Relaxed structures from a DFT study of a vacancy of Si in SiC (P63mc)

They can include metastable forms and reference structures, such as a clean host or a free molecule. Learned potentials proposed many of the starting structures, and made any amorphous part.

A periodic cell (C200Si199), relaxed in HSE06:
399
Lattice="15.3638 0 0 -7.6819 13.3055 0 0 0 20.1123" pbc="T T T"
Si -0.001 0 -0.001
Si 6.142 0.002 0.001
Si 9.217 0.001 0
Si 12.29 0.001 -0.001
Si 7.68 2.662 -0.001
Si -3.073 5.322 -0.002
Si 3.072 5.323 -0.001
Si 6.145 5.324 0
Si 9.218 5.323 -0.001
Si -4.61 7.984 -0.001
Si 1.535 7.984 -0.001
Si 4.608 7.984 -0.001
Si 7.682 7.984 -0.001
Si -6.147 10.644 -0.001
Si -3.075 10.646 -0.001
Si -0.002 10.646 0
Si 3.072 10.645 -0.001
Si 6.144 10.645 -0.001
C 1.378 2.753 1.809
C 4.767 2.763 1.826
C -4.618 13.118 1.826
C 6.147 -0.001 1.889
C 9.218 0 1.886
C 12.288 -0.001 1.886
C 7.691 2.662 1.886
C 10.754 2.662 1.884
C 13.818 2.66 1.884
C -3.072 5.322 1.885
C -0.004 5.331 1.884
C 3.074 5.332 1.886
C 6.152 5.337 1.886
C 9.219 5.323 1.885
C -4.609 7.983 1.885
C -1.538 7.983 1.884
C 1.536 7.987 1.886
C 4.609 7.987 1.886
C 7.682 7.983 1.885
C -3.069 10.636 1.886
C 0 10.645 1.886
C 3.071 10.645 1.886
C 6.142 10.643 1.886
C 9.209 10.632 1.886
C 7.674 13.3 1.886
Si -0.007 1.757 2.521
Si 6.152 1.763 2.528
Si 9.222 1.773 2.516
Si 12.286 1.772 2.515
Si -1.535 4.434 2.513
Si 1.548 4.449 2.521
Si 7.681 4.437 2.514
Si 10.755 4.436 2.513
Si 4.605 4.458 2.526
Si -3.073 7.096 2.513
Si -0.001 7.101 2.515
Si 3.072 7.103 2.515
Si 6.147 7.104 2.515
Si 9.218 7.096 2.514
Si -4.611 9.757 2.514
Si -1.533 9.754 2.516
Si 1.536 9.759 2.515
Si 4.607 9.759 2.515
Si 7.676 9.752 2.515
Si -6.167 12.411 2.526
Si -3.059 12.419 2.528
Si 0.002 12.418 2.516
Si 3.071 12.418 2.515
Si 6.14 12.416 2.515
C -0.003 1.77 4.406
C 6.155 1.772 4.411
C 9.222 1.774 4.407
C 12.29 1.773 4.406
C -1.535 4.435 4.406
C 1.538 4.44 4.406
C 4.612 4.444 4.41
C 7.683 4.436 4.407
C 10.756 4.435 4.406
C -3.072 7.096 4.406
C 0.001 7.097 4.406
C 3.073 7.098 4.408
C 6.146 7.099 4.408
C 9.218 7.096 4.406
C -4.609 9.756 4.407
C -1.534 9.755 4.407
C 1.537 9.758 4.407
C 4.608 9.758 4.407
C 7.68 9.755 4.408
C -6.151 12.412 4.41
C -3.066 12.411 4.411
C 0.001 12.418 4.408
C 3.073 12.418 4.407
C 6.144 12.418 4.408
C 3.083 1.768 4.6
Si 6.148 -0.001 5.034
Si 9.219 0 5.029
Si 12.29 -0.001 5.029
Si 1.522 2.669 5.019
Si 4.631 2.672 5.024
Si 7.688 2.662 5.029
Si 10.756 2.661 5.028
Si 13.826 2.661 5.027
Si -3.072 5.322 5.027
Si -0.001 5.324 5.027
Si 3.074 5.324 5.032
Si 6.149 5.327 5.03
Si 9.22 5.323 5.027
Si -4.609 7.982 5.028
Si -1.536 7.982 5.028
Si 1.537 7.984 5.029
Si 4.609 7.985 5.029
Si 7.682 7.983 5.029
Si -3.071 10.639 5.029
Si 0.001 10.644 5.029
Si 3.073 10.645 5.028
Si 6.145 10.644 5.029
Si 9.216 10.639 5.03
Si -4.608 13.281 5.024
Si 7.681 13.303 5.032
C -0.001 -0.001 6.916
C 6.147 -0.001 6.917
C 9.219 0 6.915
C 12.291 0 6.914
C -1.537 2.661 6.913
C 1.533 2.663 6.918
C 4.618 2.666 6.921
C 7.685 2.662 6.915
C 10.756 2.661 6.914
C -3.072 5.322 6.913
C 0 5.323 6.913
C 3.073 5.323 6.916
C 6.148 5.324 6.916
C 9.219 5.322 6.914
C -4.609 7.982 6.914
C -1.536 7.983 6.914
C 1.537 7.984 6.915
C 4.609 7.984 6.915
C 7.683 7.983 6.915
C -3.072 10.641 6.916
C 0 10.644 6.915
C 3.073 10.645 6.914
C 6.145 10.644 6.915
C 9.218 10.641 6.916
C -4.609 13.296 6.922
Si 1.538 0.886 7.541
Si 4.609 0.887 7.541
Si 7.683 0.888 7.544
Si 10.755 0.887 7.543
Si 13.827 0.887 7.543
Si -0.003 3.55 7.545
Si 3.074 3.548 7.541
Si 9.22 3.549 7.544
Si 12.291 3.548 7.542
Si 6.152 3.551 7.548
Si -1.536 6.209 7.542
Si 1.536 6.21 7.543
Si 4.61 6.21 7.544
Si 7.684 6.21 7.544
Si 10.756 6.209 7.543
Si -3.072 8.868 7.544
Si 0 8.87 7.543
Si 3.073 8.871 7.543
Si 6.146 8.87 7.543
Si 9.219 8.869 7.544
Si -4.609 11.525 7.548
Si -1.536 11.53 7.544
Si 1.537 11.531 7.543
Si 4.609 11.531 7.543
Si 7.682 11.53 7.544
C 1.537 0.887 9.434
C 4.609 0.887 9.434
C 7.682 0.888 9.436
C 10.755 0.887 9.435
C 13.827 0.887 9.435
C -0.001 3.549 9.436
C 3.073 3.548 9.434
C 6.148 3.55 9.438
C 9.219 3.549 9.435
C 12.291 3.548 9.434
C -1.536 6.209 9.434
C 1.536 6.209 9.435
C 4.61 6.209 9.435
C 7.683 6.21 9.435
C 10.755 6.209 9.434
C -3.073 8.869 9.435
C 0 8.87 9.435
C 3.073 8.871 9.435
C 6.146 8.87 9.435
C 9.219 8.87 9.435
C -4.609 11.529 9.438
C -1.536 11.531 9.436
C 1.536 11.532 9.435
C 4.609 11.531 9.435
C 7.682 11.531 9.435
Si 0 0 10.055
Si 3.073 -0.001 10.055
Si 6.146 0 10.055
Si 9.219 0 10.056
Si 12.291 0 10.056
Si -1.537 2.661 10.056
Si 1.537 2.661 10.054
Si 4.61 2.661 10.055
Si 7.683 2.661 10.057
Si 10.755 2.661 10.056
Si -3.073 5.322 10.055
Si 0 5.323 10.056
Si 3.073 5.322 10.055
Si 6.147 5.323 10.057
Si 9.219 5.322 10.056
Si -4.609 7.983 10.056
Si -1.536 7.983 10.056
Si 1.536 7.984 10.056
Si 4.609 7.984 10.056
Si 7.682 7.983 10.056
Si -6.146 10.643 10.057
Si -3.072 10.643 10.057
Si 0 10.644 10.056
Si 3.073 10.645 10.056
Si 6.145 10.644 10.056
C 0 0 11.941
C 3.073 0 11.941
C 6.146 0 11.941
C 9.218 0 11.942
C 12.291 0 11.941
C -1.537 2.661 11.941
C 1.536 2.661 11.94
C 4.609 2.661 11.941
C 7.682 2.661 11.942
C 10.755 2.661 11.941
C -3.073 5.322 11.941
C 0 5.323 11.941
C 3.073 5.323 11.941
C 6.146 5.323 11.942
C 9.218 5.323 11.942
C -4.609 7.983 11.942
C -1.537 7.983 11.941
C 1.536 7.984 11.941
C 4.609 7.984 11.942
C 7.682 7.984 11.942
C -6.146 10.644 11.942
C -3.073 10.644 11.942
C 0 10.645 11.942
C 3.073 10.645 11.942
C 6.145 10.644 11.942
Si 0 1.774 12.569
Si 3.073 1.774 12.568
Si 6.146 1.774 12.57
Si 9.219 1.774 12.57
Si 12.29 1.774 12.57
Si -1.537 4.435 12.57
Si 1.536 4.436 12.569
Si 4.609 4.436 12.569
Si 7.682 4.436 12.57
Si 10.755 4.435 12.57
Si -3.073 7.096 12.57
Si 0 7.097 12.57
Si 3.073 7.097 12.57
Si 6.145 7.097 12.57
Si 9.218 7.097 12.571
Si -4.609 9.757 12.57
Si -1.536 9.757 12.57
Si 1.536 9.758 12.571
Si 4.609 9.758 12.571
Si 7.681 9.757 12.57
Si -6.146 12.419 12.569
Si -3.073 12.419 12.57
Si 0 12.419 12.57
Si 3.072 12.419 12.571
Si 6.145 12.419 12.57
C -0.001 1.774 14.46
C 3.072 1.774 14.46
C 6.145 1.774 14.461
C 9.218 1.774 14.462
C 12.29 1.774 14.461
C -1.537 4.436 14.461
C 1.536 4.436 14.46
C 4.609 4.436 14.461
C 7.682 4.436 14.462
C 10.754 4.435 14.462
C -3.073 7.097 14.462
C 0 7.098 14.461
C 3.072 7.097 14.461
C 6.145 7.097 14.462
C 9.218 7.097 14.462
C -4.61 9.758 14.462
C -1.536 9.758 14.462
C 1.536 9.758 14.462
C 4.608 9.758 14.462
C 7.681 9.758 14.462
C -6.146 12.419 14.461
C -3.073 12.419 14.461
C 0 12.419 14.462
C 3.072 12.419 14.462
C 6.144 12.419 14.461
Si -0.001 0 15.081
Si 3.072 0 15.08
Si 6.145 0 15.083
Si 9.218 0 15.084
Si 12.29 0 15.083
Si 1.536 2.662 15.079
Si 4.609 2.662 15.08
Si 7.682 2.661 15.082
Si 10.754 2.661 15.083
Si 13.826 2.661 15.08
Si -3.073 5.323 15.083
Si 0 5.324 15.08
Si 3.072 5.323 15.081
Si 6.145 5.323 15.081
Si 9.218 5.323 15.083
Si -4.61 7.984 15.083
Si -1.537 7.984 15.083
Si 1.536 7.984 15.083
Si 4.609 7.984 15.083
Si 7.681 7.984 15.083
Si -6.147 10.644 15.081
Si -3.073 10.645 15.082
Si -0.001 10.645 15.084
Si 3.072 10.645 15.084
Si 6.145 10.645 15.083
C 3.072 0 16.966
C 6.145 0.001 16.969
C 9.217 0.001 16.97
C 12.29 0 16.969
C 15.362 0 16.967
C 1.535 2.662 16.964
C 4.609 2.662 16.966
C 7.682 2.661 16.967
C 10.754 2.661 16.969
C 13.824 2.66 16.965
C -3.074 5.323 16.968
C -0.001 5.325 16.965
C 3.072 5.324 16.967
C 6.145 5.324 16.967
C 9.218 5.323 16.969
C -4.61 7.984 16.969
C -1.537 7.984 16.969
C 1.536 7.984 16.969
C 4.608 7.984 16.97
C 7.681 7.984 16.969
C -3.072 10.644 16.967
C -0.001 10.645 16.97
C 3.072 10.645 16.97
C 6.144 10.645 16.969
C 9.216 10.644 16.967
Si 1.534 0.887 17.591
Si 4.608 0.888 17.594
Si 7.681 0.888 17.599
Si 10.754 0.888 17.598
Si 13.826 0.888 17.597
Si 9.217 3.549 17.598
Si 12.29 3.549 17.597
Si -0.005 3.551 17.588
Si 3.072 3.55 17.591
Si 6.147 3.55 17.592
Si -1.537 6.21 17.597
Si 1.536 6.21 17.597
Si 4.609 6.21 17.597
Si 7.681 6.21 17.597
Si 10.754 6.21 17.598
Si -3.074 8.871 17.598
Si -0.001 8.871 17.598
Si 3.072 8.871 17.598
Si 6.145 8.871 17.598
Si 9.218 8.871 17.597
Si -4.61 11.529 17.592
Si -1.538 11.532 17.598
Si 1.535 11.532 17.599
Si 4.608 11.532 17.598
Si 7.681 11.532 17.597
C 1.533 0.887 19.481
C 4.607 0.889 19.487
C 7.679 0.888 19.491
C 10.753 0.888 19.49
C 13.827 0.887 19.489
C 9.217 3.549 19.489
C 12.29 3.548 19.489
C -0.009 3.553 19.474
C 3.071 3.551 19.481
C 6.149 3.553 19.48
C -1.537 6.21 19.489
C 1.536 6.21 19.489
C 4.608 6.21 19.49
C 7.682 6.21 19.489
C 10.754 6.21 19.49
C -3.074 8.871 19.489
C -0.001 8.871 19.49
C 3.072 8.871 19.49
C 6.145 8.871 19.49
C 9.217 8.87 19.489
C -4.611 11.526 19.48
C -1.538 11.534 19.491
C 1.535 11.532 19.491
C 4.608 11.532 19.49
C 7.681 11.532 19.49
Si 3.068 0.008 20.096
Si -1.537 2.662 20.109
Si 1.538 2.66 20.085
Si 4.6 2.662 20.096
Si 10.754 2.662 20.11
Si -0.001 5.322 20.109
Si -1.537 7.984 20.11

A periodic cell (C200Si199, charge -1, net moment 3 μB), relaxed in HSE06:
399
Lattice="15.3638 0 0 -7.6819 13.3055 0 0 0 20.1123" pbc="T T T"
Si 0.005 0.003 0.005
Si 3.072 0.011 0.01
Si 6.14 0.003 0.005
Si 9.216 0.001 0.002
Si 12.292 0.001 0.002
Si -1.532 2.662 0.003
Si 1.545 2.656 0.01
Si 4.6 2.656 0.01
Si 7.677 2.662 0.003
Si 10.754 2.662 0.001
Si -3.072 5.322 0
Si 0.001 5.318 0.003
Si 3.073 5.317 0.005
Si 6.144 5.318 0.003
Si 9.217 5.322 0
Si -4.609 7.985 0
Si -1.537 7.983 0.001
Si 1.536 7.982 0.001
Si 4.609 7.982 0.001
Si 7.682 7.983 0.001
Si -6.143 10.648 0.003
Si -3.076 10.648 0.004
Si -0.002 10.646 0.002
Si 3.072 10.645 0.001
Si 6.147 10.646 0.002
C 1.409 2.735 1.838
C 4.736 2.735 1.838
C -4.609 13.158 1.838
C 7.692 2.658 1.888
C 10.754 2.661 1.886
C 13.817 2.658 1.888
C -3.073 5.322 1.886
C -0.002 5.333 1.888
C 3.073 5.328 1.888
C 6.147 5.333 1.888
C 9.218 5.322 1.886
C -4.609 7.984 1.886
C -1.536 7.984 1.886
C 1.537 7.986 1.887
C 4.608 7.986 1.887
C 7.681 7.984 1.886
C -3.065 10.638 1.888
C 0.002 10.644 1.887
C 3.073 10.645 1.886
C 6.143 10.644 1.887
C 9.21 10.638 1.888
C -1.531 13.303 1.888
C 1.538 13.304 1.887
C 4.607 13.304 1.887
C 7.677 13.303 1.888
Si 0.013 1.768 2.519
Si 6.132 1.768 2.519
Si 9.219 1.774 2.514
Si 12.289 1.774 2.514
Si -1.532 4.433 2.512
Si 1.548 4.427 2.519
Si 4.597 4.427 2.519
Si 7.677 4.433 2.512
Si 10.754 4.435 2.513
Si -3.073 7.097 2.513
Si -0.001 7.098 2.514
Si 3.073 7.095 2.514
Si 6.146 7.098 2.514
Si 9.218 7.097 2.513
Si -4.609 9.763 2.512
Si -1.536 9.757 2.514
Si 1.536 9.758 2.514
Si 4.609 9.758 2.514
Si 7.681 9.757 2.514
Si -6.144 12.433 2.519
Si -3.075 12.433 2.519
Si -0.002 12.42 2.514
Si 3.072 12.419 2.514
Si 6.147 12.42 2.514
C -0.007 1.772 4.409
C 6.152 1.772 4.409
C 9.22 1.774 4.408
C 12.289 1.774 4.408
C -1.537 4.435 4.407
C 1.535 4.442 4.409
C 4.611 4.442 4.409
C 7.682 4.435 4.407
C 10.754 4.435 4.406
C -3.073 7.097 4.406
C -0.001 7.099 4.408
C 3.073 7.098 4.408
C 6.146 7.099 4.408
C 9.218 7.097 4.406
C -4.609 9.758 4.407
C -1.535 9.756 4.408
C 1.537 9.758 4.407
C 4.609 9.758 4.407
C 7.68 9.756 4.408
C -6.151 12.414 4.409
C -3.068 12.414 4.409
C 0.001 12.418 4.408
C 3.073 12.418 4.407
C 6.144 12.418 4.408
C 3.073 1.774 4.56
Si 0.002 0.002 5.026
Si 3.072 0 5.007
Si 6.143 0.002 5.026
Si 9.217 0 5.026
Si 12.291 0 5.026
Si -1.536 2.66 5.025
Si 1.536 2.661 5.007
Si 4.609 2.661 5.007
Si 7.681 2.66 5.025
Si 10.754 2.661 5.026
Si -3.072 5.322 5.025
Si 0.002 5.322 5.025
Si 3.073 5.319 5.026
Si 6.143 5.322 5.025
Si 9.217 5.322 5.025
Si -4.609 7.985 5.025
Si -1.536 7.984 5.026
Si 1.536 7.983 5.026
Si 4.609 7.983 5.026
Si 7.681 7.984 5.026
Si -6.147 10.646 5.025
Si -3.072 10.646 5.025
Si -0.001 10.645 5.026
Si 3.073 10.645 5.026
Si 6.146 10.645 5.026
C -0.001 0 6.915
C 6.146 0 6.915
C 9.218 0 6.914
C 12.291 0 6.914
C 1.528 2.666 6.917
C 4.617 2.666 6.917
C 7.684 2.662 6.914
C 10.754 2.662 6.914
C 13.825 2.662 6.914
C -3.073 5.323 6.914
C -0.002 5.324 6.914
C 3.073 5.323 6.915
C 6.147 5.324 6.914
C 9.218 5.323 6.914
C -4.609 7.983 6.914
C -1.537 7.983 6.914
C 1.536 7.984 6.914
C 4.609 7.984 6.914
C 7.682 7.983 6.914
C -3.073 10.642 6.914
C 0 10.644 6.914
C 3.073 10.645 6.914
C 6.145 10.644 6.914
C 9.218 10.642 6.914
C -4.609 13.296 6.917
Si 1.539 0.889 7.534
Si 4.606 0.889 7.534
Si 7.68 0.888 7.54
Si 10.754 0.888 7.541
Si 13.829 0.888 7.541
Si -0.001 3.549 7.542
Si 3.073 3.545 7.534
Si 6.146 3.549 7.542
Si 9.218 3.548 7.541
Si 12.291 3.548 7.541
Si -1.536 6.209 7.541
Si 1.536 6.208 7.54
Si 4.609 6.208 7.54
Si 7.681 6.209 7.541
Si 10.754 6.209 7.54
Si -3.073 8.871 7.541
Si 0 8.87 7.541
Si 3.073 8.87 7.541
Si 6.145 8.87 7.541
Si 9.218 8.871 7.541
Si -4.609 11.531 7.542
Si -1.538 11.532 7.54
Si 1.536 11.532 7.541
Si 4.609 11.532 7.541
Si 7.683 11.532 7.541
C 1.536 0.887 9.432
C 4.609 0.887 9.432
C 7.682 0.888 9.434
C 10.754 0.887 9.434
C 13.827 0.888 9.434
C -0.003 3.55 9.437
C 3.073 3.548 9.432
C 6.148 3.55 9.437
C 9.219 3.549 9.434
C 12.29 3.549 9.434
C -1.537 6.21 9.434
C 1.536 6.21 9.434
C 4.609 6.21 9.434
C 7.682 6.21 9.434
C 10.754 6.209 9.434
C -3.073 8.87 9.435
C 0 8.871 9.434
C 3.073 8.871 9.434
C 6.145 8.871 9.434
C 9.218 8.87 9.434
C -4.609 11.529 9.437
C -1.537 11.531 9.434
C 1.536 11.532 9.434
C 4.609 11.532 9.434
C 7.682 11.531 9.434
Si 0.001 0.001 10.053
Si 3.073 0 10.052
Si 6.144 0.001 10.053
Si 9.218 0.001 10.054
Si 12.291 0.001 10.054
Si -1.537 2.662 10.055
Si 1.536 2.661 10.052
Si 4.609 2.661 10.051
Si 7.682 2.662 10.055
Si 10.754 2.662 10.054
Si -3.073 5.323 10.055
Si -0.001 5.322 10.055
Si 3.073 5.321 10.053
Si 6.146 5.322 10.055
Si 9.218 5.323 10.054
Si -4.609 7.983 10.055
Si -1.537 7.983 10.055
Si 1.536 7.983 10.054
Si 4.609 7.983 10.054
Si 7.682 7.983 10.055
Si -6.146 10.644 10.055
Si -3.073 10.644 10.055
Si -0.001 10.645 10.054
Si 3.073 10.645 10.055
Si 6.146 10.645 10.054
C 0 0 11.94
C 3.073 0 11.94
C 6.145 0 11.94
C 9.218 0 11.941
C 12.291 0 11.941
C -1.537 2.661 11.942
C 1.536 2.661 11.94
C 4.609 2.661 11.94
C 7.682 2.661 11.942
C 10.754 2.661 11.941
C -3.073 5.323 11.941
C 0 5.323 11.942
C 3.073 5.323 11.94
C 6.145 5.323 11.942
C 9.218 5.323 11.941
C -4.609 7.983 11.941
C -1.537 7.984 11.941
C 1.536 7.984 11.941
C 4.609 7.984 11.941
C 7.682 7.984 11.941
C -6.146 10.644 11.942
C -3.073 10.644 11.942
C 0 10.645 11.941
C 3.073 10.645 11.942
C 6.145 10.645 11.941
Si 0 1.774 12.569
Si 3.073 1.774 12.568
Si 6.145 1.774 12.569
Si 9.218 1.774 12.57
Si 12.291 1.774 12.57
Si -1.537 4.435 12.57
Si 1.536 4.435 12.569
Si 4.609 4.435 12.569
Si 7.682 4.435 12.57
Si 10.754 4.435 12.57
Si -3.073 7.097 12.571
Si 0 7.097 12.57
Si 3.073 7.096 12.57
Si 6.145 7.097 12.57
Si 9.218 7.097 12.571
Si -4.609 9.758 12.57
Si -1.536 9.758 12.57
Si 1.536 9.758 12.571
Si 4.609 9.758 12.571
Si 7.681 9.758 12.57
Si -6.146 12.419 12.569
Si -3.073 12.419 12.569
Si -0.001 12.419 12.57
Si 3.073 12.419 12.571
Si 6.146 12.419 12.57
C 0 1.774 14.46
C 3.073 1.774 14.459
C 6.145 1.774 14.46
C 9.219 1.774 14.461
C 12.29 1.774 14.461
C -1.537 4.435 14.461
C 1.536 4.436 14.46
C 4.609 4.436 14.46
C 7.682 4.435 14.461
C 10.754 4.435 14.462
C -3.073 7.097 14.462
C 0 7.097 14.461
C 3.073 7.097 14.462
C 6.145 7.097 14.461
C 9.218 7.097 14.462
C -4.609 9.758 14.461
C -1.536 9.757 14.461
C 1.536 9.758 14.462
C 4.609 9.758 14.462
C 7.681 9.757 14.461
C -6.146 12.419 14.46
C -3.073 12.419 14.46
C 0 12.419 14.462
C 3.073 12.419 14.462
C 6.145 12.419 14.462
Si 0 0 15.084
Si 3.073 0.001 15.084
Si 6.145 0 15.084
Si 9.218 0 15.085
Si 12.291 0 15.085
Si -1.537 2.661 15.083
Si 1.537 2.661 15.084
Si 4.608 2.661 15.084
Si 7.682 2.661 15.083
Si 10.754 2.661 15.085
Si -3.073 5.322 15.085
Si 0 5.323 15.083
Si 3.073 5.322 15.084
Si 6.145 5.323 15.083
Si 9.218 5.322 15.085
Si -4.609 7.984 15.085
Si -1.536 7.984 15.085
Si 1.536 7.983 15.085
Si 4.609 7.983 15.085
Si 7.681 7.984 15.085
Si -6.146 10.645 15.083
Si -3.072 10.645 15.083
Si 0 10.645 15.085
Si 3.073 10.645 15.085
Si 6.145 10.645 15.085
C 0 0 16.968
C 3.073 0 16.966
C 6.145 0 16.968
C 9.218 0 16.97
C 12.291 0 16.97
C 1.536 2.662 16.966
C 4.609 2.662 16.966
C 7.683 2.661 16.966
C 10.754 2.661 16.969
C 13.826 2.661 16.966
C -3.073 5.322 16.969
C 0 5.324 16.966
C 3.073 5.323 16.968
C 6.145 5.324 16.966
C 9.218 5.322 16.969
C -4.609 7.984 16.969
C -1.537 7.984 16.969
C 1.536 7.984 16.97
C 4.609 7.984 16.97
C 7.682 7.984 16.969
C -3.072 10.644 16.966
C 0 10.645 16.97
C 3.073 10.645 16.97
C 6.145 10.645 16.97
C 9.217 10.644 16.966
Si 1.537 0.888 17.602
Si 4.608 0.888 17.602
Si 7.68 0.888 17.601
Si 10.754 0.887 17.6
Si 13.829 0.888 17.601
Si -0.001 3.549 17.597
Si 3.073 3.547 17.602
Si 6.146 3.549 17.597
Si 9.217 3.548 17.6
Si 12.292 3.548 17.6
Si -1.536 6.209 17.6
Si 1.536 6.208 17.601
Si 4.609 6.208 17.601
Si 7.681 6.209 17.6
Si 10.754 6.209 17.6
Si -3.073 8.872 17.6
Si 0 8.871 17.6
Si 3.073 8.87 17.601
Si 6.145 8.871 17.6
Si 9.218 8.872 17.6
Si -4.609 11.531 17.597
Si -1.538 11.533 17.601
Si 1.536 11.532 17.601
Si 4.609 11.532 17.601
Si 7.683 11.533 17.601
C 1.536 0.887 19.486
C 4.609 0.887 19.486
C 7.681 0.887 19.491
C 10.754 0.887 19.491
C 13.828 0.887 19.491
C 3.073 3.548 19.486
C 9.218 3.548 19.49
C 12.291 3.548 19.49
C -0.003 3.55 19.479
C 6.148 3.55 19.479
C -1.536 6.21 19.49
C 1.537 6.209 19.491
C 4.608 6.209 19.491
C 7.681 6.21 19.49
C 10.754 6.21 19.491
C -3.073 8.871 19.49
C 0 8.871 19.491
C 3.073 8.871 19.491
C 6.145 8.871 19.491
C 9.218 8.871 19.49
C -4.609 11.528 19.479
C -1.537 11.532 19.491
C 1.536 11.532 19.491
C 4.609 11.532 19.491
C 7.682 11.532 19.491
